Relaxed point defects in ScGa3 (Pm-3m)

Each is one defect in a periodic cell, named by the atoms that it adds and removes. Nearby atoms may have rearranged, and its site needn't be the most stable one. Unless it was free, the lattice is the bulk crystal's, which may come from another functional.

One interstitial H atom (Ga6HSc2), relaxed in r2SCAN with the lattice free:
9
Lattice="-4.1758 -4.054 -0.0781 -0.0781 4.0541 -4.1757 4.0977 0 -4.0977" pbc="T T T"
Ga 1.834 2.034 -8.186
Ga -0.222 -2.02 -6.145
H 0.524 2.034 -4.757
Ga -2.027 -2.02 -4.063
Sc -0.091 0.117 -4.142
Sc -0.091 3.95 -4.142
Ga -0.17 -2.02 -2.206
Ga -2.149 -3.967 -2.084
Ga -2.149 -0.074 -2.083
